Relaxed point defects in PbGe2O6 (P-31m)

Each is one defect in a periodic cell, named by the atoms that it adds and removes. Nearby atoms may have rearranged, and its site needn't be the most stable one. Unless it was free, the lattice is the bulk crystal's, which may come from another functional.

Pb in place of one O atom (Ge16O47Pb9, charge +2), loosely relaxed in r2SCAN:
72
Lattice="9.8974 0 0 4.9487 8.5714 0 2.4744 -4.2857 9.1586" pbc="T T T"
Pb 1.96 0.044 0.268
O 9.255 4.3 1.244
O 11.484 5.893 1.229
O 6.885 0.005 1.313
O 4.057 1.517 1.322
O 6.546 2.697 1.255
O 11.541 2.655 1.281
O 4.298 4.269 1.274
O 6.58 5.915 1.306
O 8.974 7.052 1.3
O 8.957 1.657 1.369
O 13.911 6.904 1.385
Ge 9.946 5.71 2.238
Ge 5.009 2.874 2.276
Ge 9.923 2.87 2.288
Ge 4.965 5.69 2.33
Ge 7.465 1.474 2.407
Ge 12.414 7.093 2.405
Ge 2.596 1.588 2.542
Ge 7.519 6.974 2.548
O 0.926 -1.536 3.346
O 3.1 -0.006 3.328
O 10.826 1.504 3.283
O 5.721 4.292 3.296
O 10.668 4.277 3.25
O 10.798 7.017 3.314
O 8.103 -0.003 3.399
O 5.874 1.576 3.36
O 3.502 2.805 3.439
O 8.364 2.778 3.398
O 8.454 5.754 3.422
O 13.292 5.8 3.414
Pb 5.021 -0.01 4.583
Pb 9.899 0.016 4.598
Pb 7.442 4.231 4.642
Pb 12.319 4.333 4.614
O 4.012 -1.524 5.735
O 11.49 2.63 5.732
O 9.345 4.293 5.727
O 14.116 4.286 5.711
O 6.533 -2.597 5.757
O 8.966 -1.491 5.823
O 11.662 -0.087 5.849
O 4.024 1.471 5.796
O 8.957 1.559 5.765
O 6.737 0.092 5.886
O 6.502 2.79 5.92
O 6.518 5.758 5.881
Ge 4.975 -2.778 6.697
Ge 9.942 2.807 6.711
Ge 9.804 -2.824 6.759
Ge 14.732 2.811 6.756
Ge 12.386 -1.501 6.895
Ge 7.396 -1.329 6.887
Ge 12.338 1.322 6.852
Ge 7.448 1.504 6.93
O 3.516 -2.771 7.809
O 13.199 2.62 7.836
O 8.475 2.786 7.834
O 10.752 4.291 7.756
O 8.261 -2.632 7.856
O 10.801 -1.665 7.916
O 5.825 -1.527 7.872
O 13.041 -0.067 7.907
O 8.103 0.063 7.935
O 10.778 1.521 7.853
O 5.851 1.662 7.937
O 14.967 4.277 7.862
Pb 12.659 4.279 9.124
Pb 16.612 4.262 9.097
Pb 4.974 0.028 9.151
Pb 9.926 -0.023 9.153

Pb in place of one O atom (Ge16O47Pb9, charge +4), loosely relaxed in r2SCAN:
72
Lattice="9.8974 0 0 4.9487 8.5714 0 2.4744 -4.2857 9.1586" pbc="T T T"
Pb 12.364 4.304 0
Pb 2.111 0.069 0.387
O 6.553 2.678 1.234
O 9.263 4.281 1.247
O 11.487 5.908 1.221
O 6.921 0.002 1.267
O 4.024 1.472 1.34
O 9.018 1.56 1.279
O 11.567 2.622 1.312
O 4.308 4.287 1.257
O 6.611 5.947 1.313
O 13.965 7.01 1.296
O 8.961 7.086 1.318
Ge 9.948 2.848 2.272
Ge 5.017 2.882 2.266
Ge 4.994 5.713 2.289
Ge 9.956 5.696 2.253
Ge 7.464 1.455 2.369
Ge 12.416 7.117 2.371
Ge 7.518 6.96 2.634
Ge 2.598 1.602 2.658
O 10.799 -1.513 3.338
O 10.805 1.485 3.303
O 5.87 1.56 3.324
O 8.395 2.728 3.338
O 5.739 4.302 3.269
O 10.68 4.265 3.254
O 13.325 5.835 3.332
O 10.806 7.02 3.305
O 3.106 -0.012 3.392
O 8.104 0.002 3.378
O 3.531 2.844 3.463
O 8.475 5.731 3.454
Pb 5.032 -0.019 4.605
Pb 9.85 0.019 4.634
Pb 7.412 4.195 4.625
Pb 12.32 4.376 4.621
O 14.117 4.292 5.738
O 6.476 -2.625 5.793
O 3.972 -1.533 5.812
O 8.911 -1.516 5.821
O 3.982 1.47 5.795
O 8.906 1.583 5.838
O 11.446 2.678 5.768
O 9.257 4.288 5.785
O 6.509 5.789 5.849
O 6.712 0.045 5.917
O 11.607 -0.045 5.875
O 6.485 2.736 5.877
Ge 4.904 -2.8 6.74
Ge 9.817 -2.812 6.737
Ge 14.734 2.791 6.731
Ge 9.887 2.83 6.752
Ge 12.329 -1.465 6.899
Ge 7.363 -1.381 6.924
Ge 12.301 1.37 6.865
Ge 7.393 1.466 6.955
O 13.214 2.675 7.834
O 10.697 4.294 7.8
O 15.173 4.269 7.812
O 3.352 -2.828 7.913
O 8.276 -2.703 7.858
O 10.762 -1.653 7.916
O 5.774 -1.586 7.921
O 12.994 -0.038 7.924
O 5.806 1.641 7.933
O 10.733 1.583 7.897
O 8.301 2.846 7.932
O 8.073 0.031 7.954
Pb 16.72 4.269 9.051
Pb 9.915 -0.015 9.157
Pb 12.678 4.264 9.156

Pb in place of one O atom (Ge16O47Pb9, charge +3, atomic moments summing to 0.9 μB), loosely relaxed in r2SCAN:
72
Lattice="9.8974 0 0 4.9487 8.5714 0 2.4744 -4.2857 9.1586" pbc="T T T"
Pb 7.442 4.267 0.001
Pb 12.382 4.314 0.001
Pb 1.999 0.125 0.312
O 11.477 5.893 1.237
O 6.899 -0.005 1.29
O 4.034 1.497 1.335
O 8.972 1.622 1.33
O 11.548 2.638 1.304
O 6.544 2.685 1.251
O 4.295 4.272 1.277
O 9.252 4.288 1.251
O 6.581 5.927 1.309
O 8.966 7.065 1.307
O 13.908 6.914 1.352
Ge 5.009 2.873 2.277
Ge 9.926 2.86 2.29
Ge 4.975 5.69 2.326
Ge 9.94 5.701 2.252
Ge 7.459 1.463 2.394
Ge 12.401 7.095 2.407
Ge 2.59 1.596 2.612
Ge 7.509 6.972 2.572
O 10.803 -1.519 3.334
O 10.808 1.496 3.302
O 5.864 1.557 3.342
O 5.728 4.289 3.293
O 10.665 4.27 3.261
O 10.79 7.016 3.318
O 3.097 -0.011 3.355
O 8.103 -0.006 3.387
O 8.371 2.751 3.379
O 8.449 5.747 3.432
O 13.302 5.81 3.392
O 3.513 2.822 3.461
Pb 5.021 -0.013 4.602
Pb 9.873 0.015 4.624
Pb 7.428 4.217 4.64
Pb 12.312 4.349 4.629
O 14.115 4.293 5.728
O 6.505 -2.61 5.78
O 3.992 -1.521 5.766
O 8.937 -1.503 5.831
O 3.998 1.475 5.8
O 8.936 1.564 5.802
O 11.463 2.66 5.763
O 9.304 4.291 5.753
O 11.638 -0.058 5.866
O 6.723 0.063 5.908
O 6.493 2.755 5.889
O 6.514 5.784 5.859
Ge 4.936 -2.784 6.712
Ge 9.904 2.818 6.746
Ge 14.737 2.803 6.739
Ge 9.816 -2.814 6.752
Ge 12.359 -1.476 6.898
Ge 7.38 -1.36 6.916
Ge 12.319 1.354 6.869
Ge 7.423 1.482 6.941
O 3.444 -2.789 7.845
O 13.211 2.661 7.841
O 10.716 4.297 7.789
O 15.097 4.274 7.824
O 8.271 -2.682 7.865
O 10.785 -1.655 7.918
O 5.799 -1.557 7.903
O 13.022 -0.046 7.919
O 10.757 1.553 7.883
O 5.83 1.656 7.936
O 8.392 2.806 7.873
O 8.085 0.042 7.952
Pb 16.635 4.23 9.124
Pb 12.646 4.268 9.155

Ge in place of one O atom (Ge17O47Pb8, charge +2), loosely relaxed in r2SCAN:
72
Lattice="9.8974 0 0 4.9487 8.5714 0 2.4744 -4.2857 9.1586" pbc="T T T"
Pb 5.152 0 0.025
Pb 7.444 4.254 0.019
Pb 12.403 4.326 0.018
Pb 9.179 -0.032 0.131
O 11.483 2.679 1.233
O 6.854 0.004 1.337
O 4.071 1.533 1.258
O 6.515 2.718 1.298
O 4.272 4.266 1.297
O 9.228 4.305 1.264
O 6.527 5.893 1.268
O 11.452 5.873 1.28
O 8.982 7.037 1.255
O 8.876 1.724 1.364
O 13.819 6.831 1.382
Ge 4.966 2.866 2.299
Ge 9.901 2.877 2.305
Ge 4.948 5.684 2.347
Ge 9.906 5.712 2.269
Ge 2.539 1.508 2.35
Ge 7.425 1.485 2.439
Ge 7.476 7.029 2.397
Ge 12.364 7.087 2.448
O 3.089 -0.008 3.248
O 10.802 1.482 3.232
O 10.8 -1.505 3.283
O 5.67 4.288 3.336
O 10.624 4.276 3.29
O 5.807 -1.552 3.356
O 8.112 -0.002 3.393
O 5.834 1.572 3.382
O 3.417 2.724 3.363
O 8.348 2.773 3.44
O 8.375 5.805 3.371
O 13.283 5.809 3.455
Pb 4.966 0.004 4.602
Pb 9.923 0.015 4.6
Pb 7.447 4.272 4.634
Pb 12.351 4.275 4.589
O 6.584 -2.653 5.792
O 4.004 -1.558 5.767
O 11.703 -0.072 5.848
O 4.036 1.503 5.83
O 8.964 1.564 5.803
O 11.51 2.651 5.774
O 9.357 4.295 5.76
O 14.134 4.28 5.752
O 9.001 -1.485 5.857
O 6.745 0.084 5.881
O 6.54 2.805 5.944
O 6.543 5.77 5.906
Ge 5.021 -2.775 6.699
Ge 9.959 2.799 6.733
Ge 9.825 -2.833 6.803
Ge 14.768 2.833 6.803
Ge 12.391 -1.496 6.916
Ge 7.419 -1.337 6.892
Ge 12.363 1.336 6.886
Ge 7.45 1.501 6.934
O 3.59 -2.831 7.873
O 8.282 -2.651 7.891
O 10.826 -1.653 7.936
O 5.84 -1.508 7.861
O 13.069 -0.074 7.917
O 8.11 0.072 7.946
O 10.795 1.504 7.859
O 13.218 2.655 7.877
O 8.537 2.845 7.903
O 10.677 4.291 7.887
O 15.091 4.285 7.885
O 5.87 1.657 7.951
Ge 4.277 -4.212 9.088

Ge in place of one O atom (Ge17O47Pb8, charge +4), loosely relaxed in r2SCAN:
72
Lattice="9.8974 0 0 4.9487 8.5714 0 2.4744 -4.2857 9.1586" pbc="T T T"
Pb 7.459 4.294 0.009
Pb 12.337 4.561 0.008
Pb 10.031 8.367 0.037
Pb 14.842 8.409 0.17
O 3.726 1.334 1.194
O 11.516 2.594 1.176
O 6.443 2.715 1.223
O 6.746 -0.024 1.311
O 8.913 1.617 1.268
O 4.195 4.263 1.274
O 9.239 4.276 1.271
O 6.497 5.92 1.266
O 11.383 5.92 1.296
O 13.784 6.874 1.275
O 8.937 6.982 1.35
Ge 7.396 1.446 2.276
Ge 9.799 2.825 2.316
Ge 4.969 2.942 2.293
Ge 4.897 5.721 2.289
Ge 9.89 5.655 2.36
Ge 12.328 7.138 2.404
Ge 7.46 6.954 2.488
Ge 2.496 1.483 2.675
O 10.738 -1.469 3.244
O 5.753 1.538 3.217
O 3.068 -0.071 3.343
O 10.727 1.484 3.282
O 10.678 4.193 3.255
O 5.619 4.332 3.31
O 5.807 -1.594 3.409
O 8.046 0.012 3.366
O 8.248 2.734 3.355
O 3.455 2.76 3.398
O 8.339 5.704 3.427
O 13.261 5.84 3.402
Pb 5.058 0.077 4.607
Pb 7.332 4.189 4.645
Pb 12.428 4.325 4.644
Pb 9.809 -0.091 4.652
O 3.987 -1.454 5.661
O 9.277 4.207 5.714
O 1.603 -2.734 5.846
O 11.658 0.03 5.828
O 9.034 1.499 5.816
O 4.048 1.555 5.814
O 6.505 2.595 5.767
O 6.557 -2.701 5.862
O 8.994 -1.635 5.928
O 6.761 -0.084 5.94
O 11.504 2.805 5.906
O 14.215 4.277 5.854
Ge 4.873 -2.811 6.402
Ge 12.35 -1.379 6.828
Ge 14.888 2.848 6.844
Ge 7.48 1.372 6.87
Ge 12.375 1.421 6.856
Ge 9.892 2.818 6.859
Ge 9.944 -2.898 6.954
Ge 7.462 -1.485 6.996
O 3.531 -2.714 7.728
O 8.343 2.695 7.805
O 10.849 -1.575 7.928
O 13.069 -0.009 7.883
O 5.908 1.58 7.879
O 10.838 1.601 7.93
O 13.347 2.631 7.915
O 15.577 4.233 7.905
O 8.311 -2.825 7.969
O 5.744 -1.566 7.988
O 8.108 -0.04 7.971
O 10.534 4.365 8.038
Ge 4.864 -2.804 9.049

Ge in place of one O atom (Ge17O47Pb8, charge +6), loosely relaxed in r2SCAN:
72
Lattice="9.8974 0 0 4.9487 8.5714 0 2.4744 -4.2857 9.1586" pbc="T T T"
Pb 7.448 4.291 0.01
Pb 10.083 8.355 0.02
O 3.815 1.318 1.222
O 6.49 2.694 1.209
O 6.809 -0.036 1.284
O 9.032 1.467 1.257
O 11.574 2.48 1.26
O 9.282 4.22 1.251
O 4.218 4.28 1.253
O 6.539 5.924 1.262
O 11.425 5.936 1.287
O 13.875 6.962 1.269
O 8.972 6.972 1.352
Ge 7.411 1.423 2.279
Ge 9.869 2.783 2.295
Ge 5.001 2.94 2.281
Ge 9.913 5.63 2.326
Ge 4.95 5.738 2.275
Ge 12.36 7.142 2.42
Ge 7.496 6.938 2.497
Ge 2.546 1.481 2.741
O 5.778 1.531 3.215
O 10.7 4.182 3.237
O 10.779 -1.463 3.25
O 8.311 2.687 3.3
O 5.662 4.332 3.28
O 3.106 -0.09 3.371
O 8.046 0.015 3.391
O 10.769 1.493 3.356
O 3.5 2.783 3.409
O 8.386 5.691 3.435
O 13.3 5.848 3.354
O 10.776 6.953 3.399
Pb 5.051 0.02 4.589
Pb 9.814 -0.038 4.64
Pb 7.357 4.183 4.594
Pb 12.38 4.342 4.61
O 6.519 -2.676 5.849
O 3.944 -1.516 5.777
O 4.006 1.499 5.78
O 6.506 2.652 5.775
O 9.231 4.192 5.771
O 14.164 4.296 5.774
O 8.96 -1.582 5.871
O 6.716 -0.039 5.945
O 11.616 0.005 5.859
O 8.996 1.552 5.878
O 11.478 2.816 5.931
O 6.563 5.778 5.914
Ge 4.865 -2.861 6.461
Ge 14.803 2.828 6.718
Ge 9.865 -2.854 6.861
Ge 12.304 -1.4 6.871
Ge 7.448 1.409 6.884
Ge 12.329 1.404 6.855
Ge 9.884 2.833 6.905
Ge 7.442 -1.438 6.956
O 15.351 4.241 7.848
O 8.264 -2.793 7.919
O 10.803 -1.619 7.947
O 13.037 -0.028 7.909
O 5.89 1.68 7.871
O 13.329 2.599 7.883
O 8.302 2.773 7.916
O 3.496 -2.825 7.984
O 5.717 -1.499 7.967
O 8.079 -0.005 7.965
O 10.809 1.611 7.961
O 10.554 4.405 8.07
Ge 5.022 -2.717 9.085
Pb 14.819 0.338 9.126
Pb 16.993 4.151 9.063

Ge in place of one O atom (Ge17O47Pb8, charge +3, atomic moments summing to 0.8 μB), loosely relaxed in r2SCAN:
72
Lattice="9.8974 0 0 4.9487 8.5714 0 2.4744 -4.2857 9.1586" pbc="T T T"
Pb 5.142 0 0.041
Pb 2.501 4.315 0.015
Pb 7.445 4.261 0.015
Pb 9.161 -0.027 0.168
O 11.496 2.666 1.249
O 6.889 0.001 1.308
O 4.048 1.523 1.268
O 8.902 1.708 1.336
O 6.524 2.705 1.289
O 4.28 4.269 1.293
O 9.237 4.299 1.266
O 6.54 5.898 1.271
O 11.465 5.881 1.275
O 8.973 7.042 1.262
O 13.847 6.849 1.36
Ge 4.975 2.864 2.292
Ge 9.918 2.882 2.309
Ge 4.968 5.678 2.344
Ge 9.917 5.71 2.269
Ge 2.548 1.536 2.408
Ge 7.429 1.482 2.436
Ge 7.483 7.012 2.429
Ge 12.369 7.088 2.446
O 10.797 1.48 3.24
O 5.812 -1.542 3.348
O 10.798 -1.506 3.281
O 3.077 -0.008 3.254
O 5.688 4.28 3.329
O 10.64 4.28 3.293
O 8.125 -0.001 3.377
O 5.835 1.556 3.365
O 3.441 2.745 3.388
O 8.364 2.76 3.417
O 8.394 5.795 3.385
O 13.3 5.815 3.43
Pb 4.97 0.005 4.607
Pb 9.917 0.01 4.609
Pb 7.443 4.261 4.633
Pb 12.355 4.294 4.6
O 6.566 -2.661 5.802
O 3.992 -1.546 5.776
O 4.027 1.5 5.828
O 8.947 1.563 5.814
O 11.499 2.67 5.784
O 9.338 4.295 5.766
O 14.143 4.286 5.76
O 8.985 -1.492 5.853
O 11.686 -0.047 5.858
O 6.735 0.058 5.886
O 6.537 2.778 5.916
O 6.542 5.793 5.883
Ge 4.991 -2.771 6.697
Ge 9.937 2.798 6.727
Ge 9.838 -2.822 6.787
Ge 14.777 2.823 6.785
Ge 12.374 -1.472 6.907
Ge 7.412 -1.358 6.906
Ge 12.354 1.362 6.895
Ge 7.43 1.475 6.925
O 15.197 4.285 7.843
O 3.541 -2.848 7.886
O 8.296 -2.682 7.888
O 10.82 -1.648 7.935
O 5.826 -1.532 7.873
O 13.055 -0.059 7.924
O 10.781 1.533 7.871
O 5.865 1.654 7.949
O 13.233 2.685 7.872
O 8.489 2.872 7.916
O 10.651 4.292 7.904
O 8.101 0.06 7.95
Ge 4.257 -4.232 9.047

Ge in place of one O atom (Ge17O47Pb8, charge +5, atomic moments summing to 0.8 μB), loosely relaxed in r2SCAN:
72
Lattice="9.8974 0 0 4.9487 8.5714 0 2.4744 -4.2857 9.1586" pbc="T T T"
Pb 7.452 4.292 0.011
Pb 10.068 8.355 0.031
Pb 14.641 8.421 0.015
O 3.817 1.363 1.214
O 11.542 2.474 1.215
O 6.467 2.701 1.214
O 6.777 -0.035 1.308
O 8.959 1.56 1.275
O 9.26 4.244 1.265
O 4.197 4.268 1.26
O 6.509 5.918 1.263
O 11.392 5.93 1.297
O 13.805 6.886 1.284
O 8.952 6.975 1.355
Ge 7.397 1.436 2.286
Ge 9.825 2.803 2.32
Ge 4.966 2.921 2.265
Ge 9.891 5.641 2.345
Ge 4.916 5.72 2.287
Ge 12.34 7.133 2.428
Ge 7.468 6.943 2.486
Ge 2.506 1.488 2.702
O 5.763 1.537 3.221
O 10.691 4.186 3.243
O 10.753 -1.476 3.253
O 3.077 -0.075 3.336
O 10.74 1.495 3.34
O 8.269 2.713 3.337
O 5.63 4.315 3.283
O 8.045 0.012 3.381
O 3.468 2.77 3.403
O 8.354 5.697 3.432
O 13.271 5.835 3.392
O 10.759 6.959 3.415
Pb 9.814 -0.066 4.647
Pb 5.052 0.055 4.591
Pb 7.328 4.187 4.611
Pb 12.399 4.329 4.631
O 3.954 -1.469 5.702
O 9.255 4.19 5.736
O 4.027 1.525 5.795
O 9.025 1.526 5.841
O 6.508 2.624 5.766
O 14.189 4.287 5.808
O 6.526 -2.697 5.875
O 8.978 -1.612 5.894
O 6.747 -0.059 5.929
O 11.637 0.016 5.85
O 11.498 2.816 5.932
O 6.566 5.803 5.891
Ge 4.841 -2.832 6.397
Ge 14.845 2.838 6.77
Ge 9.9 -2.874 6.906
Ge 12.331 -1.389 6.859
Ge 7.474 1.391 6.866
Ge 12.355 1.408 6.859
Ge 9.895 2.823 6.885
Ge 7.456 -1.455 6.972
O 3.568 -2.746 7.837
O 8.337 2.726 7.849
O 8.287 -2.808 7.94
O 10.832 -1.602 7.943
O 13.06 -0.018 7.902
O 5.912 1.64 7.865
O 10.83 1.602 7.949
O 13.347 2.606 7.901
O 15.445 4.235 7.874
O 5.763 -1.478 7.977
O 8.107 -0.017 7.958
O 10.554 4.374 8.112
Ge 5.016 -2.716 9.044
Pb 14.823 0.338 9.143
